Relaxed surfaces of AcTi7Rb32O31F (P1)

Miller indices refer to the conventional cell with roughly a = 13.5 Å, b = 13.6 Å, c = 10.0 Å, alpha = 72.1°, beta = 79.3°, gamma = 66.2°. A slab's termination, or an adsorbate's site, needn't be the most stable one. Unless it was free, the lattice is the bulk crystal's, which may come from another functional.

A (110) slab (1 Ac, 1 F, 31 O, 32 Rb and 7 Ti atoms), relaxed in r2SCAN with the first 31 atoms held:
72
Lattice="9.9604 0 0 -1.5281 14.7212 0 0 0 26.6847" pbc="T T F"
O 3.074 2.926 11.639
Rb 4.886 5.12 11.617
O 2.109 10.182 11.595
Rb 3.806 12.388 11.745
O 2.835 7.291 11.806
O 2.068 14.704 11.825
O 5.871 2.042 11.871
O 4.934 9.54 11.903
O 8.291 6.119 12.176
Rb 1.054 4.846 12.272
Rb 0.204 12.141 12.329
Rb 0.069 8.453 12.434
Rb 1.002 1.206 12.541
O 7.704 13.602 12.675
Rb 6.336 7.682 13.385
Rb 7.468 3.783 13.544
Rb 6.63 11.2 13.629
Rb 7.094 0.311 13.675
Rb 2.925 10.302 14.429
Rb 3.736 3.018 14.454
O 5.403 5.341 14.628
Rb 2.763 6.615 14.562
Rb 1.939 13.953 14.595
O 4.518 12.655 14.681
O 8.04 9.315 15.013
O 0.992 4.156 15.075
O 0.279 11.474 15.075
Rb 9.004 6.399 15.181
O 1.672 1.258 15.35
O 8.758 2.02 15.267
O 0.887 8.557 15.304
Rb 6.006 0.264 7.991
Rb 5.429 7.244 8.199
Rb 1.58 2.869 9.208
Rb 1.569 6.756 9.204
Rb 0.675 10.092 9.179
O 4.225 1.464 9.339
O 3.512 8.737 9.339
Rb 0.842 14.088 9.316
F 5.092 12.901 9.361
O 9.868 0.825 9.693
O 6.758 5.638 9.676
Rb 7.658 2.925 9.821
O 8.916 7.84 9.802
O -0.307 4.926 9.884
Rb 6.865 9.887 9.925
O -1.116 11.999 9.875
Ti 8.371 6.159 10.347
Ac 7.334 13.626 10.395
Ti 4.242 1.592 11.178
Ti 3.386 8.928 11.156
Rb 8.335 13.774 15.395
Ti -0.338 9.864 15.739
Ti 0.453 2.553 15.826
Ti 5.417 5.381 16.456
Ti 4.554 12.689 16.508
O 4.197 6.682 16.934
O 7.066 5.913 17.014
O 3.336 13.987 16.997
O 4.894 3.734 17.108
Rb 6.38 8.545 17.11
O 6.206 13.228 17.059
Rb 6.998 1.135 17.221
O 4.046 11.039 17.155
O 0.524 2.765 17.64
Rb 2.465 8.759 17.642
O -0.458 10.061 17.554
Rb 3.209 1.452 17.685
Rb 2.279 4.851 17.698
Rb 1.419 12.115 17.698
Rb 8.187 4.049 18.365
Rb 7.343 11.447 18.501

A (110) slab (1 Ac, 1 F, 31 O, 32 Rb and 7 Ti atoms), relaxed in r2SCAN with the first 31 atoms held:
72
Lattice="9.9604 0 0 -1.5281 14.7212 0 0 0 26.8056" pbc="T T F"
O 4.194 6.728 11.336
Rb 6.698 1.423 11.417
O 3.342 14.014 11.398
O 7.037 6.112 11.489
O 5.001 3.831 11.592
O 4.093 11.1 11.588
O 6.178 13.343 11.581
O -0.384 9.983 11.973
O 0.544 2.656 12.058
Rb 2.391 8.783 12.05
Rb 3.05 1.271 12.151
Rb 2.284 4.865 12.185
Rb 1.35 12.243 12.269
Rb 8.148 3.966 12.829
Rb 8.607 7.688 13.131
Rb 7.568 11.502 13.141
Rb 9.437 0.276 13.198
Rb 4.998 6.909 14.243
Rb 4.213 14.225 14.247
Rb 4.805 3.081 14.381
Rb 4.155 10.563 14.408
O 7.502 1.767 14.495
O 6.792 9.17 14.508
F 9.316 5.514 14.623
O -0.637 13.187 14.737
O 2.461 8.435 14.805
O 3.029 0.665 14.908
Rb 0.938 2.747 15.016
O 2.901 4.917 15.034
Rb 0.274 10.344 15.015
O 2.192 12.496 15.073
Rb 6.791 11.287 8.142
Rb 7.689 3.856 8.294
Rb 2.784 10.53 8.924
Rb 3.628 3.159 9.006
O 5.447 5.256 9.047
Rb 2.579 6.543 9.035
Rb 1.845 13.894 9.028
O 4.608 12.596 9.091
Rb 8.672 6.872 9.401
O 0.974 4.221 9.542
O 7.96 9.493 9.536
O 0.869 8.704 9.647
O 0.197 11.654 9.553
Rb 8.003 14.095 9.61
O 1.691 1.291 9.739
O 8.76 2.039 9.757
Ti -0.354 9.994 10.148
Ti 0.475 2.585 10.236
Ti 5.45 5.473 10.864
Ti 4.59 12.745 10.916
Rb 5.985 8.935 11.342
Ti 0.919 13.749 15.52
Ac 1.443 6.561 15.662
Ti 7.409 1.863 16.326
Ti 6.794 9.114 16.336
O 6.105 3.095 16.765
O 6.078 7.505 16.891
O 8.495 9.436 16.941
O 5.7 10.507 16.856
O 6.94 0.204 16.991
O 8.99 2.492 16.967
Rb 7.951 5.132 16.991
Rb 7.924 12.228 16.989
O 0.716 13.88 17.332
Rb 3.898 12.619 17.389
Rb 4.193 1.244 17.486
Rb 4.347 5.249 17.521
Rb 3.689 8.802 17.673
O 1.804 6.822 17.895
Rb 0.042 0.566 18.306
Rb -0.308 8.112 18.864

A (10-1) slab (2 Ac, 2 F, 62 O, 64 Rb and 14 Ti atoms), relaxed in r2SCAN with the first 73 atoms held:
144
Lattice="13.512 0 0 5.1602 16.1614 0 0 0 31.8443" pbc="T T F"
Rb 9.638 8.267 12.504
Rb 4.776 4.024 12.628
Rb 3.104 8.266 12.566
Rb 11.454 3.991 12.685
O 2.458 5.495 12.943
O 9.136 5.467 12.97
O 10.339 1.191 13.217
O 3.579 1.056 13.286
Rb 16.051 11.635 13.349
Ti 7.436 15.909 13.322
Ti 14.284 15.967 13.284
Rb 9.034 11.728 13.459
O 14.358 9.427 13.652
O 7.203 9.717 13.842
O 15.033 14.357 13.752
O 8.077 14.289 13.872
Rb 13.556 6.663 14.015
Rb 6.779 6.889 13.999
F 11.575 12.528 14.061
Rb 1.445 3.138 14.2
Rb 8.182 3.142 14.171
O 0.871 0.336 14.349
O 7.726 0.307 14.372
O 5.054 11.813 14.401
Ac 12.447 10.206 14.613
Rb 17.608 14.496 14.733
Rb 10.602 14.858 14.839
Ti 5.82 10.234 14.936
O 11.128 8.39 15.002
O 4.636 8.833 15.065
O 5.758 4.562 15.185
O 12.561 4.332 15.297
Rb 3.456 6.085 15.503
Rb 5.21 1.844 15.616
Rb 10.208 5.861 15.564
Rb 11.942 1.586 15.712
Rb 13.812 13.509 16.147
Rb 15.587 9.082 16.236
Rb 7.003 13.345 16.222
Rb 8.728 8.876 16.314
O 6.527 10.568 16.595
O 13.282 10.677 16.66
O 7.66 6.218 16.839
O 14.405 6.152 16.799
Ti 6.416 4.87 16.872
Ti 13.238 4.732 16.958
Rb 1.443 0.495 17.091
Rb 8.054 0.551 17.108
O 7.109 3.263 17.424
O 11.382 14.573 17.517
O 18.051 14.758 17.465
O 14.05 3.203 17.57
Rb 4.047 11.882 17.615
O 4.127 0.57 17.818
Rb 12.241 8.1 17.787
Rb 5.531 8.234 17.829
Rb 10.851 11.822 17.792
O 4.981 5.435 17.869
O 10.654 0.632 18.046
O 11.81 5.243 18.004
Rb 3.251 3.275 18.191
Rb 9.734 3.376 18.346
Ti 9.95 15.169 18.501
Ti 16.617 15.208 18.53
O 8.678 13.836 18.628
O 15.444 13.793 18.591
O 3.087 9.549 18.836
O 9.776 9.472 18.87
Rb 2.565 6.821 19.07
Rb 7.516 11.043 19.172
Rb 14.295 11.032 19.164
Rb 9.176 6.683 19.29
Rb 12.637 2.113 19.739
O 15.767 10.432 8.183
O 9.078 10.35 8.336
Rb 13.297 11.621 8.302
Rb 6.635 11.634 8.359
Rb 2.763 7.851 8.729
Rb 9.573 7.804 8.913
Rb 5.735 5.171 9.421
Rb 12.521 5.119 9.451
O 4.252 12.464 9.577
O 10.924 12.529 9.588
Ti 16.549 11.09 9.676
Ti 9.837 11.071 9.806
O 3.264 4.565 10.288
O 9.97 4.721 10.275
Rb 9.298 1.975 10.426
Rb 2.509 1.903 10.474
O 3.863 9.643 10.453
O 14.52 6.592 10.554
O 10.796 9.72 10.621
O 7.655 6.672 10.705
O 15.108 11.761 10.655
Rb 9.099 14.239 10.684
Rb 16.007 14.262 10.671
O 8.365 11.672 10.797
Rb 13.608 9.275 10.948
Rb 6.564 9.372 11.109
O 7.335 3.719 11.318
Ti 1.826 5.132 11.269
Ti 8.514 5.167 11.293
O 14.102 3.729 11.369
Rb 12.819 13.041 11.644
O 6.787 15.713 11.627
O 13.615 15.798 11.588
Rb 6.014 12.82 11.912
Rb 6.188 0.982 12.014
Rb 12.912 1.005 12.04
Rb 12.861 14.021 19.813
Rb 6.058 14.081 19.826
Rb 6.118 2.194 20.025
O 10.592 15.446 20.184
O 17.247 15.423 20.221
O 11.717 11.115 20.439
O 4.956 11.403 20.366
Ti 10.455 9.752 20.538
Ti 3.846 9.907 20.46
O 3.756 3.44 20.77
Rb 12.239 5.556 20.752
Rb 5.62 5.663 20.776
O 10.542 3.313 21.031
O 4.823 8.463 20.978
Rb 9.682 0.747 21.053
Rb 2.889 0.949 21.119
O 11.189 8.174 21.107
O 8.279 5.402 21.383
Rb 9.837 13.021 21.384
Rb 16.47 13.04 21.392
F 14.779 6.623 21.548
O 9.061 10.344 21.567
O 16.033 10.284 21.644
Rb 13.563 9.136 22.045
Ti 9.118 3.92 22.059
O 7.952 2.523 22.156
O 0.93 2.583 22.303
Ac 2.384 4.373 22.311
Rb 6.599 9.958 22.378
Rb 9.506 7.128 23.084
Rb 3.376 7.83 23.239
Rb 12.044 2.82 23.516
O 9.802 4.461 23.641
O 4.085 5.287 23.558
Rb 6.381 3.971 23.962

A (100) slab (1 Ac, 1 F, 31 O, 32 Rb and 7 Ti atoms), relaxed in r2SCAN with the first 28 atoms held:
72
Lattice="9.9604 0 0 -4.0683 12.885 0 0 0 27.623" pbc="T T F"
Rb -1.143 10.951 11.99
Rb 0.93 4.57 12.118
Rb 4.539 5.927 12.16
Rb 1.974 8.113 12.224
Rb 3.806 1.455 12.262
Ti 5.567 9.622 12.34
Rb 2.561 12.114 12.302
Rb 0.204 0.831 12.376
Rb -1.678 7.43 12.482
Ac 7.346 3.234 12.571
O 6.171 11.054 13.324
O 5.509 8.153 13.443
O 8.353 4.936 13.703
O 7.704 1.344 13.787
O 0.45 12.031 14.095
O 2.068 2.659 14.242
O 2.723 5.587 14.154
O 0.025 9.088 14.167
Rb -2.13 12.816 15.134
Ti 2.709 4.086 15.221
Ti 0.507 10.544 15.172
Rb 0.087 6.435 15.265
Rb 6.166 5.807 15.414
Rb 3.5 8.01 15.355
Rb 4.244 12.053 15.376
Rb 5.566 1.291 15.531
Rb -2.718 9.145 15.496
Rb -0.526 2.731 15.657
Rb 1.3 10.782 7.812
O 3.66 1.575 8.233
O 0.994 5.066 8.333
O 1.492 8.192 8.313
O -1.286 11.467 8.324
Rb 3.687 4.265 8.509
Rb 0.833 2.357 8.739
Rb -1.311 8.797 8.904
Rb 6.309 1.741 9.136
Ti 3.345 0.081 9.203
Rb -1.555 4.955 9.215
Ti 1.341 6.619 9.222
Rb 4.157 8.548 9.249
Rb 6.178 11.499 9.488
O 2.908 6.37 10.135
O 0.84 12.569 10.083
O 2.027 0.458 10.431
O -0.032 6.818 10.425
O 8.69 2.76 10.757
F 5.35 3.584 10.885
O 6.725 9.266 10.936
O 3.969 9.941 11.531
O 4.361 3.754 15.896
O 2.134 10.305 15.949
O -0.673 10.828 16.577
O 1.616 4.413 16.69
O 0.267 0.387 17.189
O -1.77 6.909 17.173
O 5.291 7.568 17.622
O 7.307 1.013 17.707
Rb 1.987 2.184 18.21
Rb 4.061 5.218 18.22
Rb -0.085 8.71 18.166
Rb 2.057 11.596 18.303
Ti 6.884 7.13 18.437
Ti 8.927 0.636 18.465
Rb -0.541 4.833 18.647
Rb -2.582 11.23 18.658
O 6.668 5.509 19.252
O 4.672 11.924 19.336
O -0.506 2.136 19.372
O -2.541 8.564 19.43
Rb 6.848 2.871 19.782
Rb 4.838 9.296 19.883

A (011) slab (2 Ac, 2 F, 62 O, 64 Rb and 14 Ti atoms), relaxed in r2SCAN with the first 77 atoms held:
144
Lattice="13.4585 0 0 3.4942 13.7307 0 0 0 33.3214" pbc="T T F"
O 3.096 4.88 12.227
O 9.829 4.9 12.194
O 11.691 8.585 12.493
O 4.911 8.689 12.522
Rb 4.791 2.702 12.622
Rb 11.4 2.634 12.719
Rb 0.792 1.085 12.921
Rb 8.172 1.241 13.116
Rb 12.394 6 13.257
Rb 5.587 6.058 13.285
F 3.33 0.55 13.425
O 7.428 3.893 13.533
O 14.212 3.812 13.691
Ti 8.955 4.875 13.81
O 10.733 0.244 13.938
Ti 2.268 4.845 13.864
Rb 7.196 9.182 14.046
Rb 13.863 9.295 14.045
O 1.757 6.562 14.303
O 8.465 6.573 14.299
O 9.217 10.979 14.681
O 15.702 11.408 14.743
Ac 8.6 13.165 14.859
O 3.511 4.134 15.013
O 10.128 4.096 14.985
Rb 10.429 8.536 15.031
Rb 3.566 8.643 14.978
Ti 15.285 13.153 15.183
O 13.333 0.378 15.474
O 6.961 0.582 15.507
Rb 11.997 11.877 15.829
Rb 12.691 3.118 15.895
Rb 6.156 3.233 15.906
Rb 5.055 11.894 15.9
Rb 2.368 1.848 16.202
Rb 9.307 1.766 16.358
O 5.796 9.262 16.499
O 12.645 9.229 16.629
O 7.482 13.221 16.822
O 14.402 13.155 16.791
Rb 7.405 6.921 16.997
Rb 14.218 6.905 17.102
Rb 3.904 5.551 17.348
Rb 10.593 5.552 17.313
Rb 8.378 10.447 17.527
Rb 15.076 10.488 17.566
O 3.392 8.263 17.88
O 10.214 8.255 17.994
Ti 4.941 9.222 18.121
O 13.16 4.531 18.225
O 6.459 4.607 18.247
Ti 11.724 9.286 18.218
Rb 13.093 0.149 18.32
Rb 6.319 0.171 18.286
O 11.218 11.029 18.551
O 4.505 10.936 18.653
O 1.493 2.16 19.004
O 8.151 2.171 19.082
Rb 12.984 13.195 19.217
O 6.105 8.4 19.264
Rb 6.275 13.144 19.264
Ti 14.399 3.866 19.415
Ti 7.65 3.901 19.451
O 12.856 8.612 19.499
O 2.417 4.947 19.617
O 9.173 4.917 19.612
Rb 4.279 2.728 19.999
Rb 11.022 2.771 20.033
Rb 8.612 7.565 20.078
Rb 2.028 7.674 20.26
Rb 11.938 6.133 20.446
Rb 5.116 6.168 20.532
O 11.709 0.148 20.743
O 4.976 0.127 20.776
O 13.57 3.832 21.043
O 6.791 3.937 21.071
Rb 10.165 11.68 21.171
Rb 4.105 0.991 8.008
O 1.6 0.35 8.632
Rb 10.519 1.259 8.683
Rb 5.18 11.253 8.73
Rb 8.824 10.119 8.781
Rb 15.445 10.094 8.812
O 15.702 12.873 8.794
Rb 12.042 11.614 8.941
O 9.401 12.798 9.169
Ti 0.078 0.145 9.613
Rb 4.365 5.548 9.697
Rb 11.034 5.85 9.657
O 4.232 8.692 9.676
O 11.072 8.866 9.665
O 5.85 2.038 9.853
O 8.423 0.355 10.213
Ti 6.572 0.4 10.269
O 12.733 1.694 10.268
O 13.181 6.924 10.615
O 6.907 9.838 10.6
Rb 7.592 4.038 10.737
O 6.384 6.852 10.722
Rb 14.34 3.929 10.774
Ti 5.636 8.535 10.846
O 13.701 9.956 10.832
Ti 12.45 8.602 10.854
O 4.132 12.862 11.006
Rb 6.951 12.781 11.168
Rb 14.217 12.839 11.473
Rb 2.28 7.521 11.615
Rb 8.986 7.637 11.662
O 9.54 13.718 11.957
Rb 10.239 11.048 12.123
Rb 3.261 10.801 12.244
Rb 3.194 11.462 21.386
Rb 6.272 10.039 21.465
Rb 7.578 1.275 21.712
Rb 13.032 10.16 21.711
Rb 0.804 1.219 21.769
F 8.959 9.491 22.028
O 12.808 12.91 22.165
Ti 4.155 0.243 22.407
Ti 10.838 0.2 22.36
O 6.249 12.792 22.44
Rb 2.417 4.672 22.455
O 15.394 9.275 22.515
O 3.527 1.972 22.576
O 10.326 1.952 22.631
Rb 9.033 4.561 22.575
O 3.861 6.99 22.838
O 11.118 6.237 23.228
Rb 12.192 3.725 23.519
Ti 3.314 8.607 23.532
O 4.672 9.867 23.608
O 15.508 13.236 23.572
O 8.961 13.653 23.641
Rb 5.556 2.996 23.773
Ac 10.121 8.29 23.942
O 11.861 9.821 24.264
Rb 13.646 7.569 24.361
Rb 7.597 11.013 24.43
Rb 4.42 12.405 24.498
Rb 11.366 12.5 24.512
Rb 14.542 10.837 24.777
O 8.22 8.481 25.125
O 2.634 8.419 25.18
Rb 5.685 7.806 25.403
